Relaxed structures: P-62m Pd2Si(10-10) on Cmcm InPO4(010)

3 cells of Pd2Si(10-10) on 2 of InPO4(010), with [1-210] along [001]; the film is strained by +4.9% and +1.8% in the plane and −4.1% along its normal. The learned potential PET-MAD placed the film on the substrate, for up to three pairs of terminations. DFT then relaxed up to 6 Å on each side of the interface, with the rest of the substrate held and the rest of the film rigid, and the same atoms of each slab alone.

The interface (20 In, 80 O, 20 P, 54 Pd and 27 Si atoms), relaxed in r2SCAN+rVV10:
201
Lattice="0 6.7833 0 -10.6585 0 0 0 0 50.4" pbc="T T F"
O -7.258 3.789 7.687
O -1.929 3.789 7.687
O -7.265 6.385 7.683
O -1.935 6.385 7.683
P -7.77 5.087 8.317
P -2.441 5.087 8.317
O -9.353 5.084 8.571
O -4.024 5.084 8.571
In -5.603 3.429 9.224
In -0.274 3.429 9.224
In -5.604 6.747 9.224
In -0.275 6.747 9.224
O -9.457 1.693 9.378
O -6.845 1.696 9.43
O -4.128 1.693 9.378
O -1.515 1.696 9.43
O -6.961 5.09 9.687
O -1.632 5.09 9.687
P -8.157 1.695 10.309
P -2.828 1.695 10.309
O -8.111 0.417 11.11
O -2.782 0.417 11.11
O -8.111 2.973 11.109
O -2.782 2.973 11.109
O -10.622 3.777 11.265
O -5.293 3.777 11.265
O -10.623 6.397 11.265
O -5.294 6.397 11.265
P -10.652 5.087 12.027
P -5.323 5.087 12.027
O -9.386 5.088 12.932
O -6.602 5.088 12.932
O -4.056 5.088 12.932
O -1.273 5.088 12.932
In -7.994 0 13.167
In -2.665 0 13.167
In -7.994 3.392 13.167
In -2.665 3.392 13.167
O -9.386 1.696 13.402
O -6.602 1.696 13.402
O -4.056 1.696 13.402
O -1.273 1.696 13.402
P -5.329 1.696 14.311
P 0 1.696 14.311
O -5.329 0.405 15.098
O 0 0.405 15.098
O -5.329 2.986 15.098
O 0 2.986 15.098
O -7.994 3.797 15.208
O -2.665 3.797 15.208
O -7.994 6.378 15.208
O -2.665 6.378 15.208
P -7.994 5.088 15.995
P -2.665 5.088 15.995
O -9.267 5.088 16.904
O -6.721 5.088 16.904
O -3.937 5.088 16.904
O -1.392 5.088 16.904
In -5.329 0 17.139
In 0 0 17.139
In -5.329 3.392 17.139
In 0 3.392 17.139
O -9.267 1.696 17.374
O -6.721 1.696 17.374
O -3.937 1.696 17.374
O -1.392 1.696 17.374
P -7.994 1.696 18.283
P -2.665 1.696 18.283
O -7.994 0.405 19.07
O -2.665 0.405 19.07
O -7.994 2.986 19.07
O -2.665 2.986 19.07
O -5.329 3.797 19.181
O 0 3.797 19.181
O -5.329 6.378 19.181
O 0 6.378 19.181
P -5.329 5.088 19.967
P 0 5.088 19.967
O -9.386 5.088 20.876
O -6.602 5.088 20.876
O -4.056 5.088 20.876
O -1.273 5.088 20.876
In -7.994 0 21.111
In -2.665 0 21.111
In -7.994 3.392 21.111
In -2.665 3.392 21.111
O -9.386 1.696 21.346
O -6.602 1.696 21.346
O -4.056 1.696 21.346
O -1.273 1.696 21.346
P -5.329 1.623 22.265
P 0 1.615 22.268
O -5.329 0.193 22.797
O 0 0.17 22.766
O -7.982 3.606 23.151
O -2.675 3.606 23.15
O -7.962 6.189 23.16
O -2.696 6.189 23.16
O -5.329 2.737 23.279
O 0 2.705 23.303
P -7.983 4.888 23.942
P -2.674 4.888 23.942
In -10.657 6.446 24.733
In -5.328 6.474 24.766
O -9.247 4.884 24.857
O -6.707 4.861 24.871
O -3.949 4.861 24.872
O -1.41 4.884 24.856
O -9.275 1.192 25.242
O -1.381 1.191 25.244
O -6.706 1.277 25.22
O -3.95 1.278 25.219
In -5.328 3.123 25.471
In 0.001 3.14 25.522
P -7.982 1.084 26.071
P -2.675 1.083 26.071
O -7.905 6.589 26.85
O -2.754 6.589 26.849
O -8.018 2.381 26.961
O -2.639 2.38 26.962
Pd -6.756 4.57 28.049
Pd -3.911 4.573 28.043
Pd 0 3.968 28.113
Si -8.861 2.495 28.466
Si -1.797 2.494 28.466
Si -5.329 2.711 28.503
Pd -5.331 0.256 28.647
Pd -9.056 0.051 28.761
Pd -1.604 0.051 28.76
Si -7.085 6.027 30.036
Si -3.576 6.027 30.034
Pd -8.744 4.222 30.147
Pd -1.918 4.222 30.145
Si -0.001 5.775 30.086
Pd -7.123 1.859 30.159
Pd -3.537 1.859 30.158
Pd -0.001 1.916 30.277
Pd -5.329 4.234 30.361
Pd -8.904 0.073 31.533
Pd -5.33 0.112 31.524
Pd -1.756 0.073 31.533
Si -8.864 2.546 31.907
Si -5.33 2.512 31.944
Si -1.797 2.547 31.906
Pd -0.002 4.75 32.287
Pd -7.114 4.882 32.393
Pd -3.546 4.882 32.393
Pd -7.106 1.379 33.324
Pd -3.553 1.379 33.324
Pd 0 1.379 33.324
Si -8.884 5.955 33.724
Si -5.332 5.955 33.724
Si -1.779 5.955 33.724
Pd -8.883 3.511 34.062
Pd -5.33 3.511 34.062
Pd -1.777 3.511 34.062
Pd -8.883 0.802 35.486
Pd -5.33 0.802 35.486
Pd -1.777 0.802 35.486
Si -7.106 2.595 35.486
Si -3.554 2.595 35.486
Si -0.001 2.595 35.486
Pd -7.106 5.284 35.486
Pd -3.554 5.284 35.486
Pd -0.001 5.284 35.486
Pd -8.883 3.511 36.91
Pd -5.33 3.511 36.91
Pd -1.777 3.511 36.91
Si -8.884 5.955 37.248
Si -5.332 5.955 37.248
Si -1.779 5.955 37.248
Pd -7.106 1.378 37.647
Pd -3.554 1.378 37.647
Pd -0.001 1.378 37.647
Pd -7.107 4.847 38.606
Pd -3.554 4.847 38.606
Pd -0.001 4.847 38.606
Si -8.881 2.51 39.057
Si -5.328 2.51 39.057
Si -1.776 2.51 39.057
Pd -8.884 0.092 39.434
Pd -5.331 0.092 39.434
Pd -1.778 0.092 39.434
Pd -8.884 4.233 40.687
Pd -5.331 4.233 40.687
Pd -1.778 4.233 40.687
Pd -7.106 1.806 40.818
Pd -3.553 1.806 40.818
Pd -0.001 1.806 40.818
Si -7.108 5.944 40.93
Si -3.555 5.944 40.93
Si -0.002 5.944 40.93
Pd -8.884 0.054 42.289
Pd -5.332 0.054 42.289
Pd -1.779 0.054 42.289
Si -8.883 2.507 42.477
Si -5.33 2.507 42.477
Si -1.777 2.507 42.477
Pd -7.107 4.098 42.739
Pd -3.555 4.098 42.739
Pd -0.002 4.098 42.739

The strained slab of P-62m Pd2Si(10-10) alone (54 Pd and 27 Si atoms), relaxed in r2SCAN+rVV10:
81
Lattice="0 6.7833 0 -10.6585 0 0 0 0 28" pbc="T T F"
Pd -7.107 4.089 6.731
Pd -3.555 4.089 6.731
Pd -0.002 4.088 6.731
Si -8.883 2.494 7.001
Si -5.33 2.495 7.001
Si -1.779 2.495 7.001
Pd -8.883 0.058 7.196
Pd -5.331 0.058 7.196
Pd -1.779 0.058 7.196
Si -7.107 5.911 8.541
Si -3.555 5.911 8.541
Si -0.002 5.911 8.54
Pd -7.107 1.816 8.671
Pd -3.555 1.816 8.672
Pd -0.002 1.816 8.669
Pd -8.884 4.19 8.795
Pd -5.331 4.19 8.796
Pd -1.778 4.19 8.795
Pd -8.884 0.085 10.031
Pd -5.331 0.084 10.031
Pd -1.778 0.085 10.031
Si -8.884 2.49 10.439
Si -5.331 2.49 10.44
Si -1.777 2.49 10.44
Pd -7.108 4.87 10.882
Pd -3.555 4.871 10.883
Pd -0.002 4.87 10.882
Pd -7.107 1.369 11.84
Pd -3.554 1.369 11.84
Pd -0.001 1.369 11.84
Si -8.885 5.945 12.24
Si -5.332 5.945 12.24
Si -1.78 5.945 12.24
Pd -8.883 3.501 12.578
Pd -5.331 3.501 12.578
Pd -1.778 3.501 12.578
Pd -8.884 0.792 14.002
Pd -5.331 0.792 14.002
Pd -1.778 0.792 14.002
Si -7.107 2.585 14.001
Si -3.555 2.585 14.001
Si -0.002 2.585 14.001
Pd -7.107 5.274 14.002
Pd -3.555 5.274 14.002
Pd -0.002 5.274 14.002
Pd -8.884 3.501 15.426
Pd -5.331 3.501 15.426
Pd -1.778 3.501 15.426
Si -8.885 5.946 15.764
Si -5.332 5.946 15.764
Si -1.78 5.946 15.764
Pd -7.107 1.369 16.163
Pd -3.554 1.369 16.163
Pd -0.002 1.369 16.163
Pd -7.108 4.837 17.121
Pd -3.555 4.837 17.121
Pd -0.002 4.837 17.121
Si -8.882 2.5 17.573
Si -5.329 2.5 17.573
Si -1.776 2.5 17.573
Pd -8.885 0.083 17.949
Pd -5.332 0.083 17.949
Pd -1.779 0.083 17.949
Pd -8.884 4.223 19.203
Pd -5.332 4.223 19.203
Pd -1.779 4.223 19.203
Pd -7.107 1.796 19.333
Pd -3.554 1.796 19.333
Pd -0.002 1.796 19.333
Si -7.109 5.934 19.445
Si -3.556 5.934 19.445
Si -0.003 5.934 19.445
Pd -8.885 0.044 20.804
Pd -5.332 0.044 20.804
Pd -1.78 0.044 20.804
Si -8.884 2.497 20.992
Si -5.331 2.497 20.992
Si -1.778 2.497 20.992
Pd -7.108 4.088 21.255
Pd -3.556 4.088 21.255
Pd -0.003 4.088 21.255

The interface (20 In, 80 O, 20 P, 54 Pd and 27 Si atoms), relaxed in r2SCAN+rVV10:
201
Lattice="0 6.7833 0 -10.6585 0 0 0 0 48" pbc="T T F"
O -7.258 3.789 6.518
O -1.929 3.789 6.518
O -7.265 6.385 6.515
O -1.935 6.385 6.515
P -7.77 5.087 7.149
P -2.441 5.087 7.149
O -9.353 5.084 7.403
O -4.024 5.084 7.403
In -5.603 3.429 8.056
In -0.274 3.429 8.056
In -5.604 6.747 8.056
In -0.275 6.747 8.056
O -9.457 1.693 8.21
O -4.128 1.693 8.21
O -6.845 1.696 8.261
O -1.515 1.696 8.261
O -6.961 5.09 8.518
O -1.632 5.09 8.518
P -8.157 1.695 9.141
P -2.828 1.695 9.141
O -8.111 0.417 9.941
O -2.782 0.417 9.941
O -8.111 2.973 9.94
O -2.782 2.973 9.94
O -10.622 3.777 10.097
O -5.293 3.777 10.097
O -10.623 6.397 10.096
O -5.294 6.397 10.096
P -10.652 5.087 10.858
P -5.323 5.087 10.858
O -9.386 5.088 11.763
O -6.602 5.088 11.763
O -4.056 5.088 11.763
O -1.273 5.088 11.763
In -7.994 0 11.998
In -2.665 0 11.998
In -7.994 3.392 11.998
In -2.665 3.392 11.998
O -9.386 1.696 12.233
O -6.602 1.696 12.233
O -4.056 1.696 12.233
O -1.273 1.696 12.233
P -5.329 1.696 13.142
P 0 1.696 13.142
O -5.329 0.405 13.929
O 0 0.405 13.929
O -5.329 2.986 13.929
O 0 2.986 13.929
O -7.994 3.797 14.04
O -2.665 3.797 14.04
O -7.994 6.378 14.04
O -2.665 6.378 14.04
P -7.994 5.088 14.827
P -2.665 5.088 14.827
O -9.267 5.088 15.736
O -6.721 5.088 15.736
O -3.937 5.088 15.736
O -1.392 5.088 15.736
In -5.329 0 15.971
In 0 0 15.971
In -5.329 3.392 15.971
In 0 3.392 15.971
O -9.267 1.696 16.206
O -6.721 1.696 16.206
O -3.937 1.696 16.206
O -1.392 1.696 16.206
P -7.994 1.696 17.114
P -2.665 1.696 17.114
O -7.994 0.405 17.901
O -2.665 0.405 17.901
O -7.994 2.986 17.901
O -2.665 2.986 17.901
O -5.329 3.797 18.012
O 0 3.797 18.012
O -5.329 6.378 18.012
O 0 6.378 18.012
P -5.329 5.088 18.799
P 0 5.088 18.799
O -9.386 5.088 19.708
O -6.602 5.088 19.708
O -4.056 5.088 19.708
O -1.273 5.088 19.708
In -7.994 0 19.943
In -2.665 0 19.943
In -7.994 3.392 19.943
In -2.665 3.392 19.943
O -9.386 1.696 20.178
O -6.602 1.696 20.178
O -4.056 1.696 20.178
O -1.273 1.696 20.178
P -5.329 1.593 21.104
P 0 1.622 21.084
O -5.329 0.157 21.622
O -0.001 0.167 21.553
O -8.027 3.592 21.984
O -2.625 3.594 21.985
O -8.039 6.171 21.984
O -2.62 6.173 21.983
O 0.001 2.7 22.133
O -5.328 2.671 22.158
P -8.011 4.874 22.776
P -2.636 4.877 22.776
In -10.646 6.461 23.493
In -5.32 6.359 23.588
O -9.277 4.873 23.721
O -6.765 4.853 23.701
O -3.877 4.853 23.709
O -1.365 4.877 23.714
O -3.884 1.014 24.147
O -9.31 1.247 24.056
O -1.329 1.237 24.069
O -6.758 1.008 24.152
In -10.653 3.135 24.346
In -5.32 3.054 24.352
P -8.048 1.194 24.937
P -2.598 1.197 24.94
O -7.932 2.472 25.717
O -2.711 2.482 25.71
O -8.277 6.718 25.843
O -2.389 6.724 25.855
Pd -5.326 4.13 26.814
Pd -9.16 3.914 26.861
Pd -1.466 3.914 26.854
Si -8.664 6.146 27.358
Si -1.974 6.144 27.359
Si -5.343 6.346 27.369
Pd -6.89 2.038 27.811
Pd -3.714 2.084 27.836
Pd -10.643 1.826 27.977
Pd -10.646 5.509 28.472
Pd -7.102 5.043 28.757
Pd -3.535 5.048 28.752
Si -8.822 2.998 29.06
Si -1.792 3.007 29.065
Si -5.322 3.114 29.118
Pd -8.725 0.539 29.398
Pd -1.905 0.54 29.398
Pd -5.308 0.513 29.493
Pd -8.961 4.641 30.829
Pd -1.668 4.644 30.829
Si -10.643 6.504 30.819
Pd -10.645 2.319 30.902
Pd -7.1 2.394 30.898
Pd -3.526 2.399 30.904
Pd -5.316 4.677 30.899
Si -7.102 6.407 30.913
Si -3.525 6.405 30.912
Pd -8.866 0.583 32.287
Pd -5.314 0.583 32.287
Pd -1.761 0.583 32.287
Si -8.868 3.027 32.625
Si -5.315 3.027 32.625
Si -1.762 3.027 32.625
Pd -10.643 5.233 33.024
Pd -7.09 5.233 33.024
Pd -3.537 5.233 33.024
Pd -10.643 1.842 34.071
Pd -7.09 1.842 34.071
Pd -3.537 1.842 34.071
Si -8.868 6.418 34.471
Si -5.315 6.418 34.471
Si -1.762 6.418 34.471
Pd -8.866 3.974 34.809
Pd -5.313 3.974 34.809
Pd -1.76 3.974 34.809
Pd -8.867 1.265 36.233
Pd -5.314 1.265 36.233
Pd -1.761 1.265 36.233
Si -10.643 3.058 36.232
Si -7.09 3.058 36.232
Si -3.537 3.058 36.232
Pd -10.643 5.747 36.233
Pd -7.09 5.747 36.233
Pd -3.537 5.747 36.233
Pd -8.867 3.943 37.668
Pd -5.314 3.943 37.668
Pd -1.761 3.943 37.668
Si -8.866 6.463 37.985
Si -5.314 6.463 37.985
Si -1.761 6.463 37.985
Pd -10.643 1.766 38.36
Pd -7.09 1.766 38.36
Pd -3.537 1.766 38.36
Pd -10.643 5.369 39.297
Pd -7.09 5.369 39.297
Pd -3.537 5.369 39.297
Si -8.862 3.058 39.85
Si -5.309 3.058 39.85
Si -1.756 3.058 39.85
Pd -8.865 0.609 40.261
Pd -5.312 0.609 40.261
Pd -1.759 0.609 40.261
Pd -10.641 2.483 41.293
Pd -7.088 2.483 41.293
Pd -3.535 2.483 41.293
Pd -8.866 4.81 41.495
Pd -5.313 4.81 41.495
Pd -1.76 4.81 41.495
Si -10.64 6.446 41.539
Si -7.087 6.446 41.539
Si -3.535 6.446 41.539

The strained slab of P-62m Pd2Si(10-10) alone (54 Pd and 27 Si atoms), relaxed in r2SCAN+rVV10:
81
Lattice="0 6.7833 0 -10.6585 0 0 0 0 28" pbc="T T F"
Pd -9.137 3.909 6.696
Pd -1.493 3.907 6.699
Pd -5.313 3.965 6.744
Si -9.256 6.239 7.079
Si -5.31 6.248 7.089
Si -1.371 6.238 7.08
Pd -10.643 1.484 7.183
Pd -7.144 2.023 7.631
Pd -3.488 2.013 7.622
Pd -7.234 5.373 8.237
Pd -3.393 5.367 8.244
Pd -10.644 4.976 8.737
Si -8.976 2.968 8.807
Si -5.312 2.979 8.841
Si -1.663 2.967 8.81
Pd -8.953 0.542 9.212
Pd -5.314 0.515 9.173
Pd -1.675 0.542 9.212
Pd -5.314 4.631 10.538
Pd -8.761 4.583 10.632
Pd -1.866 4.583 10.634
Si -7.098 6.413 10.569
Si -3.53 6.413 10.57
Pd -7.061 2.302 10.67
Pd -3.567 2.303 10.666
Pd -10.644 2.361 10.654
Si -10.643 6.375 10.694
Pd -8.866 0.526 12.036
Pd -5.314 0.526 12.036
Pd -1.761 0.526 12.036
Si -8.868 2.971 12.374
Si -5.315 2.971 12.374
Si -1.762 2.971 12.374
Pd -10.643 5.177 12.773
Pd -7.09 5.177 12.773
Pd -3.537 5.177 12.773
Pd -10.643 1.785 13.82
Pd -7.09 1.785 13.82
Pd -3.537 1.785 13.82
Si -8.868 6.362 14.22
Si -5.315 6.362 14.22
Si -1.762 6.362 14.22
Pd -8.866 3.918 14.558
Pd -5.313 3.918 14.558
Pd -1.76 3.918 14.558
Pd -8.867 1.209 15.982
Pd -5.314 1.209 15.982
Pd -1.761 1.209 15.982
Si -10.643 3.002 15.982
Si -7.09 3.002 15.982
Si -3.537 3.002 15.982
Pd -10.643 5.691 15.982
Pd -7.09 5.691 15.982
Pd -3.537 5.691 15.982
Pd -8.867 3.886 17.417
Pd -5.314 3.886 17.417
Pd -1.761 3.886 17.417
Si -8.866 6.406 17.734
Si -5.314 6.406 17.734
Si -1.761 6.406 17.734
Pd -10.643 1.709 18.109
Pd -7.09 1.709 18.109
Pd -3.537 1.709 18.109
Pd -10.643 5.313 19.046
Pd -7.09 5.313 19.046
Pd -3.537 5.313 19.046
Si -8.862 3.002 19.599
Si -5.309 3.002 19.599
Si -1.756 3.002 19.599
Pd -8.865 0.553 20.01
Pd -5.312 0.553 20.01
Pd -1.759 0.553 20.01
Pd -10.641 2.427 21.042
Pd -7.088 2.427 21.042
Pd -3.535 2.427 21.042
Pd -8.866 4.754 21.244
Pd -5.313 4.754 21.244
Pd -1.76 4.754 21.244
Si -10.64 6.389 21.288
Si -7.087 6.389 21.288
Si -3.535 6.389 21.288

The interface (20 In, 80 O, 20 P, 54 Pd and 27 Si atoms), relaxed in r2SCAN+rVV10:
201
Lattice="0 6.7833 0 -10.6585 0 0 0 0 50.4" pbc="T T F"
O -7.265 6.385 7.549
O -1.935 6.385 7.549
O -7.258 3.789 7.553
O -1.929 3.789 7.553
P -7.77 5.087 8.183
P -2.441 5.087 8.183
O -9.353 5.084 8.437
O -4.024 5.084 8.437
In -5.603 3.429 9.09
In -0.274 3.429 9.09
In -5.604 6.747 9.09
In -0.275 6.747 9.09
O -9.457 1.693 9.244
O -4.128 1.693 9.244
O -6.845 1.696 9.296
O -1.515 1.696 9.296
O -6.961 5.09 9.552
O -1.632 5.09 9.552
P -8.157 1.695 10.175
P -2.828 1.695 10.175
O -8.111 0.417 10.975
O -2.782 0.417 10.975
O -8.111 2.973 10.974
O -2.782 2.973 10.974
O -10.622 3.777 11.131
O -5.293 3.777 11.131
O -10.623 6.397 11.13
O -5.294 6.397 11.13
P -10.652 5.087 11.892
P -5.323 5.087 11.892
O -9.386 5.088 12.797
O -6.602 5.088 12.797
O -4.056 5.088 12.797
O -1.273 5.088 12.797
In -7.994 0 13.033
In -2.665 0 13.033
In -7.994 3.392 13.033
In -2.665 3.392 13.033
O -9.386 1.696 13.268
O -6.602 1.696 13.268
O -4.056 1.696 13.268
O -1.273 1.696 13.268
P -5.329 1.696 14.176
P 0 1.696 14.176
O -5.329 0.405 14.963
O 0 0.405 14.963
O -5.329 2.986 14.963
O 0 2.986 14.963
O -7.994 3.797 15.074
O -2.665 3.797 15.074
O -7.994 6.378 15.074
O -2.665 6.378 15.074
P -7.994 5.088 15.861
P -2.665 5.088 15.861
O -9.267 5.088 16.77
O -6.721 5.088 16.77
O -3.937 5.088 16.77
O -1.392 5.088 16.77
In -5.329 0 17.005
In 0 0 17.005
In -5.329 3.392 17.005
In 0 3.392 17.005
O -9.267 1.696 17.24
O -6.721 1.696 17.24
O -3.937 1.696 17.24
O -1.392 1.696 17.24
P -7.994 1.696 18.149
P -2.665 1.696 18.149
O -7.994 0.405 18.935
O -2.665 0.405 18.935
O -7.994 2.986 18.935
O -2.665 2.986 18.935
O -5.329 3.797 19.046
O 0 3.797 19.046
O -5.329 6.378 19.046
O 0 6.378 19.046
P -5.329 5.088 19.833
P 0 5.088 19.833
O -9.386 5.088 20.742
O -6.602 5.088 20.742
O -4.056 5.088 20.742
O -1.273 5.088 20.742
In -7.994 0 20.977
In -2.665 0 20.977
In -7.994 3.392 20.977
In -2.665 3.392 20.977
O -9.386 1.696 21.212
O -6.602 1.696 21.212
O -4.056 1.696 21.212
O -1.273 1.696 21.212
P -5.329 1.772 22.131
P 0 1.756 22.13
O -5.329 3.21 22.642
O 0 3.178 22.682
O -8.032 3.976 23.031
O -2.628 3.976 23.031
O -8.017 6.556 23.02
O -2.641 6.556 23.02
O 0.001 0.622 23.121
O -5.329 0.66 23.148
P -8.021 5.276 23.814
P -2.636 5.276 23.814
In -5.327 3.733 24.61
In -10.656 3.655 24.66
O -9.293 5.293 24.75
O -6.751 5.286 24.727
O -3.905 5.286 24.729
O -1.363 5.292 24.747
O -9.265 2.045 25.044
O -1.389 2.045 25.043
O -6.69 2.181 25.074
O -3.966 2.18 25.075
In -10.657 0.245 25.308
In -5.328 0.223 25.341
P -7.989 2.247 25.899
P -2.665 2.246 25.898
O -7.894 0.913 26.721
O -2.757 0.91 26.719
O -8.13 3.499 26.697
O -2.524 3.497 26.697
Pd -5.328 5.925 27.937
Si -7.171 0.529 28.214
Si -3.473 0.513 28.21
Si -10.652 0.848 28.365
Pd -9.169 5.743 28.43
Pd -1.472 5.742 28.429
Pd -10.652 3.315 28.543
Pd -7.018 3.693 28.606
Pd -3.628 3.702 28.607
Pd -5.317 1.592 29.445
Pd -8.746 1.58 29.672
Pd -1.902 1.579 29.668
Si -8.892 4.011 30.029
Si -1.753 4.009 30.03
Si -5.324 4.19 30.037
Pd -7.042 6.224 30.398
Pd -3.601 6.224 30.4
Pd -10.652 6.548 30.723
Pd -10.652 2.826 31.454
Pd -7.023 2.822 31.472
Pd -3.619 2.823 31.472
Si -5.321 0.717 31.768
Si -8.741 0.63 31.903
Si -1.904 0.632 31.901
Pd -8.861 4.939 32.198
Pd -1.782 4.94 32.198
Pd -5.322 5.019 32.241
Pd -8.874 2.26 33.631
Pd -5.322 2.26 33.631
Pd -1.769 2.26 33.631
Si -10.651 4.053 33.631
Si -7.098 4.053 33.631
Si -3.545 4.053 33.631
Pd -10.651 6.742 33.631
Pd -7.098 6.742 33.631
Pd -3.545 6.742 33.631
Pd -8.874 4.969 35.055
Pd -5.322 4.969 35.055
Pd -1.769 4.969 35.055
Si -8.876 0.63 35.393
Si -5.323 0.63 35.393
Si -1.77 0.63 35.393
Pd -10.651 2.836 35.792
Pd -7.098 2.836 35.792
Pd -3.545 2.836 35.792
Pd -10.65 6.228 36.839
Pd -7.098 6.228 36.839
Pd -3.545 6.228 36.839
Si -8.876 4.021 37.239
Si -5.323 4.021 37.239
Si -1.77 4.021 37.239
Pd -8.874 1.577 37.577
Pd -5.321 1.577 37.577
Pd -1.768 1.577 37.577
Pd -10.65 3.389 38.949
Pd -7.098 3.389 38.949
Pd -3.545 3.389 38.949
Si -10.651 0.651 38.971
Si -7.098 0.651 38.971
Si -3.545 0.651 38.971
Pd -8.874 5.64 39.031
Pd -5.321 5.64 39.031
Pd -1.768 5.64 39.031
Pd -8.875 1.615 40.355
Pd -5.322 1.615 40.355
Pd -1.77 1.615 40.355
Si -8.876 4.043 40.842
Si -5.323 4.043 40.842
Si -1.77 4.043 40.842
Pd -10.651 6.33 41.183
Pd -7.099 6.33 41.183
Pd -3.546 6.33 41.183
Pd -10.652 2.857 42.107
Pd -7.099 2.857 42.107
Pd -3.546 2.857 42.107
Si -8.875 0.658 42.513
Si -5.322 0.658 42.513
Si -1.77 0.658 42.513
Pd -8.877 5.068 42.899
Pd -5.325 5.068 42.899
Pd -1.772 5.068 42.899

The strained slab of P-62m Pd2Si(10-10) alone (54 Pd and 27 Si atoms), relaxed in r2SCAN+rVV10:
81
Lattice="0 6.7833 0 -10.6585 0 0 0 0 28" pbc="T T F"
Pd -9.266 5.711 6.711
Pd -4.921 5.711 6.712
Si -3.522 0.836 6.806
Si -0.006 0.836 6.806
Pd -1.764 5.848 6.812
Si -7.094 6.57 6.796
Pd -3.515 3.319 6.908
Pd -0.013 3.32 6.909
Pd -7.094 3.936 7.088
Pd -8.643 1.524 7.816
Pd -5.544 1.523 7.816
Pd -1.764 1.616 8.135
Si -8.987 3.956 8.426
Si -5.201 3.955 8.426
Si -1.765 4.059 8.354
Pd -10.624 6.486 9.042
Pd -3.562 6.487 9.043
Pd -7.094 6.432 9.146
Pd -10.576 2.771 9.899
Pd -7.093 2.831 9.865
Pd -3.611 2.771 9.899
Si -8.878 0.777 10.258
Si -5.309 0.777 10.259
Si -1.764 0.651 10.362
Pd -1.764 4.913 10.569
Pd -8.884 4.957 10.589
Pd -5.302 4.958 10.589
Pd -10.646 0.005 12.051
Pd -7.093 0.005 12.051
Pd -3.54 0.005 12.051
Pd -8.869 2.307 12.051
Pd -5.317 2.307 12.051
Pd -1.764 2.307 12.051
Si -10.646 4.099 12.051
Si -7.093 4.099 12.051
Si -3.54 4.099 12.051
Pd -8.869 5.016 13.475
Pd -5.316 5.016 13.475
Pd -1.764 5.016 13.475
Si -8.871 0.677 13.813
Si -5.318 0.677 13.813
Si -1.765 0.677 13.813
Pd -10.646 2.883 14.212
Pd -7.093 2.883 14.212
Pd -3.54 2.883 14.212
Pd -10.645 6.274 15.259
Pd -7.092 6.274 15.259
Pd -3.54 6.274 15.259
Si -8.871 4.067 15.659
Si -5.318 4.067 15.659
Si -1.765 4.067 15.659
Pd -8.869 1.624 15.997
Pd -5.316 1.624 15.997
Pd -1.763 1.624 15.997
Si -10.646 0.698 17.391
Si -7.093 0.698 17.391
Si -3.54 0.698 17.391
Pd -10.645 3.435 17.369
Pd -7.092 3.435 17.369
Pd -3.54 3.435 17.369
Pd -8.869 5.687 17.451
Pd -5.316 5.687 17.451
Pd -1.763 5.687 17.451
Pd -8.87 1.662 18.775
Pd -5.317 1.662 18.775
Pd -1.764 1.662 18.775
Si -8.87 4.09 19.262
Si -5.318 4.09 19.262
Si -1.765 4.09 19.262
Pd -10.646 6.377 19.604
Pd -7.093 6.377 19.604
Pd -3.541 6.377 19.604
Pd -10.647 2.904 20.527
Pd -7.094 2.904 20.527
Pd -3.541 2.904 20.527
Si -8.87 0.705 20.933
Si -5.317 0.705 20.933
Si -1.764 0.705 20.933
Pd -8.872 5.115 21.319
Pd -5.32 5.115 21.319
Pd -1.767 5.115 21.319
